Relaxed structures: Pnma SrRuO3(010) on I41/amd TiO2(112)

1 cell of SrRuO3(010) on 1 of TiO2(112), with [100] along [1-10]; the film is strained by −1.9% and −3.2% in the plane and +2.9% along its normal. The learned potential PET-MAD placed the film on the substrate, for up to three pairs of terminations. DFT then relaxed up to 6 Å on each side of the interface, with the rest of the substrate held and the rest of the film rigid, and the same atoms of each slab alone.

The strained slab of Pnma SrRuO3(010) alone (18 O, 6 Ru and 6 Sr atoms), relaxed in r2SCAN+rVV10:
30
Lattice="5.3533 0 0 0 5.4594 0 0 0 24" pbc="T T F"
O 2.216 0.171 6.916
O 4.892 0.472 6.916
Ru 3.405 1.639 7.218
Ru 0.729 4.463 7.218
O 1.94 2.926 7.356
O 4.616 3.176 7.356
Sr 0.63 1.723 9.076
Sr 3.306 4.378 9.076
O 3.398 1.368 9.157
O 0.722 4.734 9.157
O 1.844 2.818 10.915
O 4.521 3.282 10.915
Ru 3.418 1.695 11.156
Ru 0.742 4.405 11.156
O 2.316 0.086 11.342
O 4.992 0.556 11.341
Sr 0.871 1.667 13.125
O 3.408 1.987 13.125
O 0.731 4.113 13.125
Sr 3.547 4.433 13.125
O 2.246 0.162 14.911
O 4.923 0.479 14.911
Ru 3.428 1.685 15.143
Ru 0.751 4.415 15.143
O 1.933 2.891 15.374
O 4.609 3.208 15.374
O 3.447 1.383 17.16
Sr 0.631 1.703 17.16
Sr 3.308 4.397 17.16
O 0.771 4.716 17.16

The interface (50 O, 6 Ru, 6 Sr and 16 Ti atoms), relaxed in r2SCAN+rVV10:
78
Lattice="5.3533 0 0 0 5.4594 0 0 0 44.8" pbc="T T F"
O 5.276 2.22 6.978
O 4.09 4.95 6.979
Ti 4.228 1.005 7.965
Ti 5.136 3.733 7.964
O 0.067 0.151 8.958
O 3.947 2.88 8.959
O 2.679 0.786 9.22
O 1.334 3.515 9.221
Ti 2.595 2.453 10.247
Ti 1.419 5.182 10.244
O 1.326 1.464 11.212
O 2.688 4.193 11.214
O 3.99 2.121 11.597
O 0.023 4.851 11.596
Ti 0 1.102 12.558
Ti 4.015 3.832 12.558
O 4.015 0.102 13.531
O 0 2.831 13.531
O 1.338 0.79 13.918
O 2.677 3.52 13.918
Ti 1.338 2.519 14.891
Ti 2.677 5.249 14.891
O 2.677 1.519 15.864
O 1.338 4.249 15.864
O 0 2.208 16.251
O 4.015 4.937 16.251
Ti 4.015 1.207 17.224
Ti 0 3.937 17.224
O 0 0.207 18.197
O 4.015 2.937 18.197
O 2.677 0.895 18.584
O 1.338 3.625 18.584
Ti 2.677 2.625 19.557
Ti 1.338 5.354 19.557
O 2.708 4.345 20.544
O 1.313 1.613 20.554
O 3.993 2.254 20.941
O 0.025 4.984 20.945
Ti 5.297 1.281 21.861
Ti 4.069 4.01 21.859
O 4.03 0.182 22.962
O 5.324 2.912 22.971
O 1.297 0.836 23.199
O 2.689 3.576 23.171
Ti 1.507 2.716 24.141
Ti 2.509 5.447 24.146
O 2.64 1.511 25.167
O 1.413 4.22 25.202
O 0.618 1.967 27.54
Sr 3.25 2.102 27.525
Sr 0.627 4.857 27.512
O 3.396 4.955 27.543
O 1.75 3.726 29.347
O 4.42 3.196 29.398
Ru 0.667 2.1 29.478
Ru 3.364 4.825 29.479
O 2.281 0.995 29.614
O 4.957 0.475 29.667
Sr 3.453 2.077 31.52
O 0.699 2.31 31.513
O 3.351 4.609 31.513
Sr 0.781 4.831 31.523
O 4.847 0.569 33.257
O 2.171 0.886 33.257
Ru 0.676 2.092 33.488
Ru 3.353 4.822 33.488
O 4.534 3.298 33.72
O 1.858 3.616 33.72
O 0.695 1.791 35.506
Sr 3.233 2.11 35.506
Sr 0.556 4.804 35.506
O 3.372 5.123 35.506
O 4.534 3.298 37.292
O 1.858 3.616 37.292
Ru 0.676 2.092 37.524
Ru 3.353 4.822 37.524
O 4.847 0.569 37.756
O 2.171 0.886 37.756

The strained slab of Pnma SrRuO3(010) alone (18 O, 6 Ru and 6 Sr atoms), relaxed in r2SCAN+rVV10:
30
Lattice="5.3533 0 0 0 5.4594 0 0 0 24" pbc="T T F"
O 0.662 1.974 6.871
O 3.339 4.948 6.871
Sr 3.261 2.069 7.015
Sr 0.584 4.854 7.015
O 4.429 3.204 8.754
O 1.753 3.717 8.754
Ru 0.673 2.099 8.879
Ru 3.35 4.822 8.879
O 4.961 0.467 9.015
O 2.284 0.996 9.015
Sr 3.454 2.084 10.927
O 0.687 2.319 10.913
O 3.364 4.603 10.913
Sr 0.777 4.837 10.927
O 4.848 0.572 12.661
O 2.171 0.89 12.661
Ru 0.677 2.096 12.893
Ru 3.353 4.826 12.893
O 4.535 3.302 13.125
O 1.858 3.619 13.125
O 0.696 1.794 14.911
Sr 3.234 2.114 14.911
Sr 0.557 4.808 14.911
O 3.373 5.127 14.911
O 4.535 3.302 16.697
O 1.858 3.619 16.697
Ru 0.677 2.096 16.929
Ru 3.353 4.826 16.929
O 4.848 0.572 17.16
O 2.171 0.89 17.16
